Relaxed crystal structures

Ag2O (P-3m1), relaxed in PBE:
{"group": "P-3m1", "cell": {"a": 3.196, "c": 4.983}, "sites": [["Ag", "2d", "1/3", "2/3", 0.2886], ["O", "1a", 0, 0, 0]]}

Ag2O (Fd-3m), relaxed in PBE:
{"group": "Fd-3m", "origin": 2, "cell": {"a": 8.94}, "sites": [["Ag", "32e", 0.2615, 0.2615, 0.2615], ["O", "16c", 0, 0, 0]]}

Ag2O (I41/amd), relaxed in PBE:
{"group": "I4_1/amd", "origin": 2, "cell": {"a": 7.741, "c": 3.171}, "sites": [["Ag", "8d", 0, 0, 0.5], ["O", "4a", 0, 0.75, 0.125]]}

Ag2O (R-3m), relaxed in PBE:
{"group": "R-3m", "cell": {"a": 3.119, "c": 15.738}, "sites": [["Ag", "6c", 0, 0, 0.2377], ["O", "3a", 0, 0, 0]]}

Ag2O (P-3m1), relaxed in PBE:
{"group": "P-3m1", "cell": {"a": 3.159, "c": 10.213}, "sites": [["Ag", "1a", 0, 0, 0], ["Ag", "1b", 0, 0, 0.5], ["Ag", "2d", "2/3", "1/3", 0.2857], ["O", "2d", "1/3", "2/3", 0.1339]]}

Ag2O (C2/m), no spin, relaxed in PBE:
{"group": "C2/m", "cell": {"a": 5.757, "b": 3.016, "c": 10.449, "beta": 85.23}, "sites": [["Ag", "2a", 0, 0, 0], ["Ag", "2c", 0, 0, 0.5], ["Ag", "4i", 0.7209, 0, 0.2897], ["O", "4i", 0.4567, 0, 0.1376]]}

Ag2O (Pmmm), relaxed in PBE:
{"group": "Pmmm", "cell": {"a": 2.982, "b": 3.269, "c": 9.221}, "sites": [["Ag", "1a", 0, 0, 0], ["Ag", "1d", 0.5, 0, 0.5], ["Ag", "2r", 0, 0.5, 0.299], ["O", "2s", 0.5, 0, 0.1624]]}

Ag2O (Immm), relaxed in PBE:
{"group": "Immm", "cell": {"a": 3.024, "b": 6.236, "c": 19.414}, "sites": [["Ag", "2a", 0, 0, 0], ["Ag", "2d", 0.5, 0, 0.5], ["Ag", "8l", 0, 0.2515, 0.4018], ["Ag", "4j", 0.5, 0, 0.2443], ["O", "4i", 0, 0, 0.1694], ["O", "4i", 0, 0, 0.3164]]}

Ag2O (P42/mmc), relaxed in PBE:
{"group": "P4_2/mmc", "cell": {"a": 3.07, "c": 18.726}, "sites": [["Ag", "2c", 0, 0.5, 0], ["Ag", "2e", 0, 0, 0.25], ["Ag", "4h", 0.5, 0.5, 0.1481], ["O", "4g", 0, 0, 0.0787]]}

Ag2O (P3121), relaxed in PBE:
{"group": "P3_121", "cell": {"a": 3.133, "c": 31.379}, "sites": [["Ag", "3a", 0.0804, 0, "1/3"], ["Ag", "3b", 0.8003, 0, "5/6"], ["Ag", "6c", 0.8675, 0.5428, 0.4295], ["O", "6c", 0.5566, 0.9535, 0.378]]}

Ag2O (I41/amd), relaxed in PBE:
{"group": "I4_1/amd", "origin": 1, "cell": {"a": 4.357, "c": 9.897}, "sites": [["Ag", "8e", 0, 0, 0.2698], ["O", "4a", 0, 0, 0]]}
